Relaxed surfaces of Ti2NbGa (Cmcm)

Miller indices refer to the conventional cell with roughly a = 6.0 Å, b = 9.5 Å, c = 4.7 Å. A slab's termination, or an adsorbate's site, needn't be the most stable one. Unless it was free, the lattice is the bulk crystal's, which may come from another functional.

A (001) slab (4 Ga, 4 Nb and 8 Ti atoms), relaxed in r2SCAN:
16
Lattice="5.5651 0 0 -2.2894 5.0724 0 0 0 21.739" pbc="T T F"
Ti -0.029 1.765 7.447
Ga -1.103 4.306 7.365
Ti 1.655 4.373 7.447
Nb 2.72 1.838 7.479
Ti 1.594 0.694 9.691
Ga 4.312 0.809 9.729
Nb 0.586 3.216 9.695
Ti 3.299 3.334 9.691
Ti -0.023 1.738 12.048
Nb 2.69 1.857 12.044
Ga -1.036 4.263 12.01
Ti 1.682 4.378 12.048
Ti 1.621 0.7 14.292
Nb 0.556 3.235 14.26
Ti 3.305 3.307 14.292
Ga 4.378 0.766 14.374

A (001) slab with OH added as an adsorbate (8 Ga, 1 H, 8 Nb, 1 O and 16 Ti atoms), relaxed in r2SCAN with the first 16 atoms held:
34
Lattice="3.2757 5.0724 0 -7.8546 5.0724 0 0 0 21.739" pbc="T T F"
Ga -6.668 4.306 6.115
Ga -1.103 4.306 6.115
Nb -2.846 1.838 6.229
Ti -0.029 1.765 6.197
Ti -3.91 4.373 6.197
Ti 1.655 4.373 6.197
Ti -2.319 6.837 6.197
Nb -5.135 6.91 6.229
Nb -4.979 3.216 8.445
Nb 0.586 3.216 8.445
Ti -2.267 3.334 8.441
Ti -6.261 5.767 8.441
Ti -0.695 5.767 8.441
Ti -4.556 8.406 8.441
Ga -1.253 0.809 8.479
Ga -3.543 5.882 8.479
Ti -0.009 1.738 10.795
Nb -2.861 1.847 10.8
Ga -6.602 4.264 10.795
Ga -1.034 4.262 10.763
Ti -3.881 4.368 10.778
Ti 1.688 4.366 10.795
Ti -2.302 6.813 10.778
Nb -5.158 6.925 10.794
Nb -4.948 3.196 13.017
Nb 0.596 3.209 13.006
Ga -1.212 0.783 13.088
Ti -2.264 3.296 13.053
Ti -6.197 5.794 13.108
Ga -3.448 5.821 13.079
Ti -0.66 5.78 13.054
Ti -4.556 8.337 13.108
O -3.204 9.256 14.37
H -6.545 4.226 15.33

A (001) slab with OH added as an adsorbate (8 Ga, 1 H, 8 Nb, 1 O and 16 Ti atoms), relaxed in r2SCAN with the first 16 atoms held:
34
Lattice="3.2757 5.0724 0 -7.8546 5.0724 0 0 0 21.739" pbc="T T F"
Ga -6.668 4.306 6.115
Ga -1.103 4.306 6.115
Nb -2.846 1.838 6.229
Ti -0.029 1.765 6.197
Ti -3.91 4.373 6.197
Ti 1.655 4.373 6.197
Ti -2.319 6.837 6.197
Nb -5.135 6.91 6.229
Nb -4.979 3.216 8.445
Nb 0.586 3.216 8.445
Ti -2.267 3.334 8.441
Ti -6.261 5.767 8.441
Ti -0.695 5.767 8.441
Ti -4.556 8.406 8.441
Ga -1.253 0.809 8.479
Ga -3.543 5.882 8.479
Ga -1.044 4.268 10.749
Ti -0.016 1.742 10.8
Nb -2.868 1.852 10.781
Ga -6.608 4.267 10.778
Ti -3.901 4.364 10.787
Ti 1.681 4.371 10.8
Ti -2.307 6.833 10.787
Nb -5.154 6.922 10.808
Nb -5.036 3.252 13.027
Ti -2.252 3.303 13.036
Nb 0.453 3.301 12.963
Ti -0.661 5.766 13.036
Ga -1.203 0.777 13.102
Ti -6.192 5.763 13.084
Ga -3.414 5.799 13.065
Ti -4.525 8.345 13.084
O -5.921 7.418 14.332
H -5.924 7.419 15.295
